Relaxed structures from a DFT study of N on C's site at the Si core of the Lomer edge dislocation in SiC (F-43m)

They can include metastable forms and reference structures, such as a clean host or a free molecule. Learned potentials proposed many of the starting structures, and made any amorphous part.

The defect in the dipole's cell (C279NSi280, charge -1), relaxed in r2SCAN:
560
Lattice="15.3561 -15.482 -1.5404 15.3562 15.482 1.5401 0 0 12.3218" pbc="T T T"
Si 15.329 -13.825 -0.001
C 13.927 -12.656 -0.001
C 16.993 -12.734 -0.003
Si 15.754 -9.399 -0.001
Si 18.836 -9.441 0
Si 12.74 -9.319 0
Si 9.73 -9.208 0
C 20.436 -8.35 0.001
C 14.28 -8.266 0
C 17.318 -8.306 0
C 8.187 -8.196 0
C 11.27 -8.206 0
Si 6.642 -5.16 0
Si 9.716 -5.151 0
Si 12.732 -5.068 0
Si 15.732 -4.988 0.001
Si 18.822 -4.948 0.001
Si 21.965 -4.881 0.001
Si 25.117 -4.882 0
C 8.173 -4.163 0
C 5.168 -4.057 0
C 11.191 -4.054 0
C 14.162 -3.905 0
C 17.215 -3.86 0.001
C 20.339 -3.791 0.001
C 26.743 -3.793 0
C 23.542 -3.693 0
Si 7.011 -0.97 0
Si 9.32 -1.027 0
Si 3.925 -0.915 -0.001
Si 12.194 -0.672 0
Si 1.111 -0.613 0
Si 15.25 -0.583 0
Si 18.355 -0.518 0.001
Si 28.728 -0.525 0
Si 21.55 -0.368 0.001
Si 25.536 -0.368 0
C 15.073 -14.908 1.54
Si 14.081 -11.567 1.539
Si 17.135 -11.637 1.537
C 18.771 -10.565 1.537
C 15.673 -10.494 1.539
C 12.681 -10.376 1.54
Si 8.185 -7.183 1.54
Si 11.27 -7.183 1.539
Si 14.288 -7.195 1.54
Si 17.328 -7.192 1.54
Si 20.437 -7.2 1.541
Si 23.544 -7.202 1.542
C 6.638 -6.176 1.54
C 9.729 -6.17 1.539
C 12.776 -6.117 1.54
C 15.788 -6.083 1.54
C 18.868 -6.075 1.541
C 21.988 -6.034 1.541
Si 8.164 -3.146 1.53
Si 5.237 -3.021 1.544
Si 11.117 -3.01 1.539
Si 14.039 -2.819 1.54
Si 17.096 -2.757 1.541
Si 20.255 -2.665 1.541
Si 26.825 -2.668 1.54
Si 23.54 -2.536 1.541
C 6.736 -2.002 1.525
C 9.595 -2.041 1.538
C 12.441 -1.755 1.54
C 15.464 -1.67 1.54
C 18.561 -1.613 1.541
C 28.519 -1.616 1.541
C 21.773 -1.481 1.541
C 25.313 -1.481 1.541
Si 10.15 1.444 1.542
Si 6.35 1.511 1.538
Si 3.083 1.59 1.537
Si 13.33 1.599 1.54
Si 16.417 1.661 1.54
Si 19.437 1.756 1.54
Si 27.656 1.757 1.54
Si 22.256 2.083 1.541
Si 24.836 2.083 1.541
C 4.825 2.648 1.527
C 11.6 2.661 1.54
C 14.764 2.758 1.539
C 17.816 2.829 1.54
C 20.703 3.046 1.541
C 26.392 3.046 1.54
C 23.547 3.32 1.541
Si 6.63 5.954 1.542
Si 9.758 5.954 1.542
Si 12.901 6.037 1.54
Si 15.981 6.081 1.54
Si 18.992 6.159 1.54
Si 22.002 6.272 1.54
C 8.192 7.117 1.541
C 11.3 7.132 1.54
C 14.414 7.173 1.54
C 17.453 7.214 1.54
C 20.46 7.272 1.54
Si 18.985 10.403 1.54
Si 12.901 10.526 1.54
Si 15.981 10.474 1.54
C 14.504 11.612 1.54
C 17.543 11.552 1.54
C 3.86 -1.832 1.591
C 8.212 2.445 1.555
C 5.918 0.398 3.039
Si 15.32 -13.822 3.08
C 13.921 -12.653 3.081
C 16.975 -12.727 3.08
Si 15.753 -9.399 3.08
Si 18.835 -9.444 3.08
Si 12.739 -9.319 3.08
Si 9.73 -9.208 3.08
C 20.435 -8.351 3.081
C 14.279 -8.266 3.08
C 17.318 -8.307 3.08
C 8.188 -8.195 3.08
C 11.27 -8.205 3.08
Si 6.646 -5.162 3.08
Si 9.717 -5.15 3.075
Si 12.733 -5.069 3.08
Si 15.733 -4.988 3.081
Si 18.822 -4.949 3.081
Si 21.965 -4.881 3.081
Si 25.117 -4.881 3.081
C 8.174 -4.16 3.071
C 5.175 -4.062 3.082
C 11.193 -4.055 3.079
C 14.163 -3.906 3.08
C 17.215 -3.86 3.081
C 20.339 -3.791 3.081
C 26.744 -3.792 3.081
C 23.542 -3.692 3.081
Si 7.038 -1.028 3.082
Si 9.337 -1.034 3.08
Si 4.174 -0.686 3.075
Si 12.199 -0.674 3.08
Si 1.123 -0.594 3.079
Si 15.252 -0.583 3.081
Si 18.356 -0.518 3.081
Si 28.734 -0.52 3.08
Si 21.55 -0.368 3.081
Si 25.537 -0.368 3.081
C 10.479 0.381 3.08
C 2.808 0.512 3.077
C 13.578 0.516 3.079
C 16.665 0.576 3.08
C 19.761 0.672 3.08
C 27.332 0.673 3.081
C 22.727 1.067 3.081
C 24.365 1.067 3.081
Si 8.206 3.604 3.09
Si 4.925 3.761 3.078
Si 11.471 3.766 3.081
Si 14.608 3.85 3.08
Si 17.656 3.915 3.08
Si 20.609 4.096 3.081
Si 26.482 4.098 3.08
Si 23.545 4.285 3.081
C 6.606 4.792 3.083
C 9.787 4.796 3.085
C 12.972 4.922 3.08
C 16.067 4.991 3.08
C 19.054 5.105 3.081
C 22.014 5.267 3.081
C 25.076 5.268 3.08
Si 11.294 8.28 3.081
Si 14.399 8.282 3.081
Si 17.439 8.281 3.081
Si 20.457 8.292 3.081
C 9.741 9.448 3.081
C 12.859 9.404 3.081
C 15.934 9.388 3.083
C 18.95 9.359 3.081
Si 17.64 12.615 3.099
Si 14.619 12.714 3.082
C 16.243 13.794 3.085
C 15.071 -14.908 4.621
Si 14.078 -11.565 4.621
Si 17.129 -11.634 4.621
C 18.765 -10.562 4.621
C 15.669 -10.492 4.621
C 12.679 -10.374 4.621
Si 8.187 -7.183 4.62
Si 11.27 -7.182 4.619
Si 14.289 -7.196 4.621
Si 17.329 -7.194 4.621
Si 20.436 -7.2 4.621
Si 23.544 -7.202 4.621
C 6.641 -6.176 4.621
C 9.729 -6.168 4.618
C 12.777 -6.117 4.62
C 15.789 -6.084 4.621
C 18.868 -6.075 4.621
C 21.988 -6.034 4.621
Si 8.184 -3.166 4.619
Si 5.249 -3.016 4.621
Si 11.125 -3.013 4.62
Si 14.042 -2.82 4.621
Si 17.097 -2.757 4.621
Si 20.255 -2.665 4.622
Si 26.83 -2.667 4.621
Si 23.541 -2.536 4.621
C 6.766 -2.041 4.619
C 9.603 -2.045 4.62
C 3.928 -1.762 4.621
C 12.446 -1.757 4.62
C 15.467 -1.671 4.621
C 18.562 -1.613 4.621
C 28.528 -1.614 4.621
C 21.773 -1.481 4.621
C 25.316 -1.481 4.621
Si 6.244 1.446 4.611
Si 10.144 1.44 4.621
Si 3.056 1.597 4.62
Si 13.328 1.598 4.62
Si 16.417 1.661 4.621
Si 19.437 1.756 4.621
Si 27.653 1.757 4.621
Si 22.256 2.083 4.621
Si 24.835 2.083 4.621
C 8.195 2.418 4.62
C 4.786 2.657 4.619
C 11.597 2.658 4.62
C 14.763 2.757 4.62
C 17.816 2.828 4.62
C 20.702 3.046 4.621
C 26.389 3.047 4.621
C 23.546 3.32 4.621
Si 6.626 5.951 4.623
Si 9.757 5.952 4.623
Si 12.901 6.037 4.621
Si 15.981 6.081 4.621
Si 18.992 6.159 4.621
Si 22.003 6.272 4.621
C 8.19 7.115 4.622
C 11.3 7.132 4.622
C 14.414 7.173 4.622
C 17.453 7.214 4.621
C 20.461 7.272 4.621
Si 18.989 10.402 4.623
Si 12.903 10.528 4.622
Si 15.982 10.473 4.628
C 17.544 11.545 4.636
C 14.508 11.613 4.623
Si 15.32 -13.822 6.162
C 13.921 -12.653 6.161
C 16.975 -12.727 6.163
Si 15.753 -9.399 6.162
Si 18.835 -9.444 6.163
Si 12.739 -9.318 6.161
Si 9.73 -9.208 6.161
C 20.435 -8.351 6.161
C 14.279 -8.266 6.162
C 17.318 -8.307 6.163
C 8.189 -8.195 6.161
C 11.269 -8.203 6.161
Si 6.648 -5.161 6.161
Si 9.723 -5.155 6.161
Si 12.736 -5.07 6.161
Si 15.734 -4.989 6.161
Si 18.823 -4.949 6.162
Si 21.966 -4.881 6.161
Si 25.119 -4.881 6.161
C 8.184 -4.17 6.161
C 5.177 -4.059 6.161
C 11.196 -4.056 6.161
C 14.165 -3.906 6.161
C 17.216 -3.86 6.161
C 20.34 -3.791 6.162
C 26.747 -3.791 6.161
C 23.543 -3.692 6.161
Si 7.038 -1.034 6.161
Si 9.338 -1.035 6.161
Si 4.177 -0.68 6.161
Si 12.2 -0.675 6.161
Si 1.128 -0.588 6.161
Si 15.252 -0.583 6.161
Si 18.356 -0.518 6.161
Si 28.734 -0.519 6.161
Si 21.551 -0.368 6.162
Si 25.538 -0.368 6.161
C 5.9 0.383 6.161
C 10.479 0.38 6.16
C 2.802 0.514 6.162
C 13.578 0.516 6.16
C 16.666 0.576 6.161
C 19.761 0.672 6.161
C 27.331 0.673 6.161
C 22.726 1.067 6.162
C 24.365 1.067 6.161
Si 8.192 3.585 6.161
Si 4.914 3.763 6.162
Si 11.468 3.764 6.16
Si 14.607 3.849 6.16
Si 17.656 3.914 6.161
Si 20.609 4.096 6.161
Si 26.481 4.099 6.161
Si 23.545 4.285 6.161
C 6.599 4.787 6.161
C 9.78 4.788 6.16
C 12.97 4.92 6.16
C 16.066 4.99 6.16
C 19.054 5.105 6.161
C 22.015 5.267 6.161
C 25.076 5.269 6.161
Si 11.295 8.281 6.161
Si 14.399 8.282 6.163
Si 17.441 8.28 6.162
Si 20.459 8.292 6.162
C 9.742 9.448 6.161
C 12.861 9.405 6.162
C 15.935 9.387 6.166
C 18.953 9.358 6.163
Si 14.632 12.719 6.16
Si 17.685 12.652 6.161
C 16.266 13.807 6.161
C 15.073 -14.908 7.702
Si 14.08 -11.566 7.702
Si 17.135 -11.637 7.705
C 18.771 -10.565 7.706
C 15.673 -10.494 7.704
C 12.681 -10.375 7.702
Si 8.187 -7.183 7.702
Si 11.27 -7.182 7.703
Si 14.289 -7.195 7.702
Si 17.328 -7.192 7.702
Si 20.437 -7.2 7.701
Si 23.545 -7.202 7.7
C 6.641 -6.176 7.702
C 9.729 -6.168 7.705
C 12.777 -6.117 7.702
C 15.789 -6.083 7.702
C 18.868 -6.075 7.702
C 21.989 -6.034 7.701
Si 8.184 -3.166 7.703
Si 5.249 -3.016 7.701
Si 11.125 -3.013 7.701
Si 14.042 -2.82 7.701
Si 17.097 -2.757 7.702
Si 20.256 -2.665 7.702
Si 26.83 -2.667 7.701
Si 23.541 -2.536 7.702
C 6.766 -2.041 7.703
C 9.603 -2.045 7.701
C 3.928 -1.762 7.701
C 12.446 -1.757 7.701
C 15.467 -1.671 7.701
C 18.562 -1.613 7.702
C 28.528 -1.614 7.701
C 21.774 -1.481 7.702
C 25.316 -1.48 7.701
Si 6.244 1.446 7.711
Si 10.143 1.44 7.7
Si 3.055 1.597 7.703
Si 13.328 1.598 7.7
Si 16.417 1.661 7.701
Si 19.437 1.756 7.701
Si 27.653 1.757 7.701
Si 22.256 2.083 7.702
Si 24.835 2.083 7.701
C 8.195 2.418 7.701
C 4.787 2.657 7.704
C 11.597 2.658 7.7
C 14.763 2.757 7.7
C 17.816 2.828 7.701
C 20.702 3.046 7.702
C 26.389 3.047 7.701
C 23.546 3.32 7.702
Si 6.626 5.951 7.7
Si 9.756 5.952 7.698
Si 12.9 6.036 7.7
Si 15.981 6.08 7.701
Si 18.993 6.158 7.701
Si 22.004 6.272 7.702
C 8.19 7.115 7.7
C 11.3 7.131 7.699
C 14.413 7.17 7.7
C 17.454 7.212 7.701
C 20.462 7.271 7.701
Si 18.995 10.406 7.701
Si 12.907 10.53 7.701
Si 15.994 10.484 7.701
C 14.515 11.618 7.701
C 17.564 11.569 7.701
Si 15.329 -13.824 9.242
C 13.927 -12.655 9.243
C 16.993 -12.734 9.245
Si 15.754 -9.399 9.243
Si 18.836 -9.441 9.243
Si 12.74 -9.319 9.242
Si 9.73 -9.208 9.242
C 20.436 -8.35 9.241
C 14.28 -8.266 9.242
C 17.318 -8.306 9.242
C 8.188 -8.195 9.242
C 11.27 -8.206 9.242
Si 6.646 -5.162 9.242
Si 9.717 -5.15 9.247
Si 12.733 -5.068 9.242
Si 15.733 -4.988 9.242
Si 18.822 -4.949 9.242
Si 21.966 -4.881 9.242
Si 25.118 -4.882 9.241
C 5.175 -4.062 9.24
C 11.193 -4.054 9.243
C 14.163 -3.905 9.242
C 17.215 -3.86 9.242
C 20.34 -3.791 9.242
C 26.744 -3.793 9.241
C 23.542 -3.693 9.242
Si 7.038 -1.028 9.24
Si 9.337 -1.034 9.241
Si 4.173 -0.687 9.247
Si 12.199 -0.674 9.241
Si 1.123 -0.594 9.243
Si 15.252 -0.583 9.241
Si 18.356 -0.518 9.242
Si 28.734 -0.52 9.242
Si 21.55 -0.368 9.242
Si 25.537 -0.368 9.242
C 10.479 0.381 9.24
C 2.808 0.512 9.246
C 13.578 0.516 9.241
C 16.665 0.576 9.241
C 19.761 0.672 9.241
C 27.332 0.673 9.242
C 22.727 1.067 9.242
C 24.365 1.067 9.242
Si 8.206 3.603 9.232
Si 4.925 3.761 9.245
Si 11.471 3.766 9.239
Si 14.608 3.849 9.24
Si 17.657 3.914 9.241
Si 20.61 4.096 9.242
Si 26.482 4.098 9.242
Si 23.546 4.285 9.242
C 6.605 4.792 9.24
C 9.787 4.795 9.236
C 12.972 4.921 9.24
C 16.067 4.99 9.241
C 19.055 5.105 9.242
C 22.015 5.267 9.242
C 25.077 5.269 9.242
Si 11.294 8.28 9.24
Si 14.399 8.282 9.238
Si 17.441 8.28 9.24
Si 20.459 8.292 9.241
C 9.742 9.448 9.241
C 12.861 9.404 9.24
C 15.935 9.386 9.236
C 18.953 9.358 9.24
Si 14.632 12.719 9.242
Si 17.685 12.652 9.241
C 16.266 13.806 9.242
C 8.174 -4.159 9.251
C 5.918 0.398 9.283
C 3.859 -1.832 10.731
C 15.074 -14.912 10.782
Si 14.082 -11.566 10.782
Si 17.14 -11.637 10.782
C 18.772 -10.561 10.782
C 15.675 -10.494 10.782
C 12.683 -10.376 10.782
Si 8.186 -7.183 10.783
Si 11.27 -7.183 10.782
Si 14.288 -7.195 10.782
Si 17.328 -7.192 10.782
Si 20.437 -7.199 10.782
Si 23.545 -7.201 10.782
C 6.638 -6.176 10.783
C 9.729 -6.17 10.783
C 12.776 -6.117 10.782
C 15.788 -6.082 10.782
C 18.868 -6.074 10.782
C 21.989 -6.034 10.782
Si 8.164 -3.145 10.792
Si 5.237 -3.021 10.778
Si 11.117 -3.01 10.783
Si 14.039 -2.819 10.782
Si 17.096 -2.757 10.782
Si 20.255 -2.665 10.783
Si 26.825 -2.669 10.781
Si 23.54 -2.536 10.782
C 6.735 -2.002 10.798
C 9.595 -2.041 10.784
C 12.441 -1.755 10.782
C 15.464 -1.67 10.782
C 18.561 -1.613 10.782
C 28.519 -1.617 10.781
C 21.773 -1.481 10.782
C 25.313 -1.481 10.782
Si 10.15 1.444 10.779
Si 6.35 1.511 10.784
Si 3.084 1.59 10.786
Si 13.329 1.599 10.781
Si 16.417 1.661 10.782
Si 19.438 1.756 10.782
Si 27.656 1.757 10.782
Si 22.256 2.083 10.782
Si 24.836 2.083 10.782
C 8.211 2.445 10.766
C 4.824 2.648 10.796
C 11.6 2.66 10.78
C 14.764 2.757 10.781
C 17.816 2.828 10.781
C 20.703 3.046 10.782
C 26.392 3.046 10.781
C 23.547 3.32 10.782
Si 6.629 5.954 10.78
Si 9.758 5.954 10.779
Si 12.902 6.037 10.78
Si 15.981 6.081 10.781
Si 18.993 6.159 10.782
Si 22.003 6.272 10.782
C 8.192 7.117 10.781
C 11.301 7.132 10.78
C 14.415 7.173 10.78
C 17.454 7.214 10.781
C 20.461 7.272 10.782
Si 18.989 10.402 10.779
Si 12.903 10.527 10.78
Si 15.982 10.472 10.773
C 17.543 11.545 10.766
C 14.507 11.613 10.78
C 10.474 0.385 12.321
C 2.813 0.509 12.323
C 13.576 0.516 12.321
N 6.264 0.611 12.323
C 16.665 0.576 12.321
C 19.761 0.672 12.322
C 27.33 0.673 12.322
C 22.726 1.066 12.322
C 24.365 1.067 12.322
Si 8.209 3.607 12.322
Si 4.927 3.771 12.323
Si 11.473 3.766 12.321
Si 14.608 3.849 12.321
Si 17.657 3.915 12.321
Si 20.609 4.096 12.322
Si 26.483 4.098 12.322
Si 23.546 4.285 12.322
C 6.609 4.796 12.322
C 9.788 4.795 12.321
C 12.973 4.922 12.321
C 16.067 4.991 12.321
C 19.054 5.105 12.322
C 22.015 5.267 12.322
C 25.077 5.268 12.322
Si 11.294 8.28 12.321
Si 14.399 8.282 12.32
Si 17.439 8.281 12.321
Si 20.457 8.292 12.322
C 9.742 9.448 12.322
C 12.859 9.403 12.321
C 15.934 9.388 12.319
C 18.95 9.359 12.321
Si 17.64 12.614 12.303
Si 14.619 12.714 12.32
C 16.243 13.794 12.317
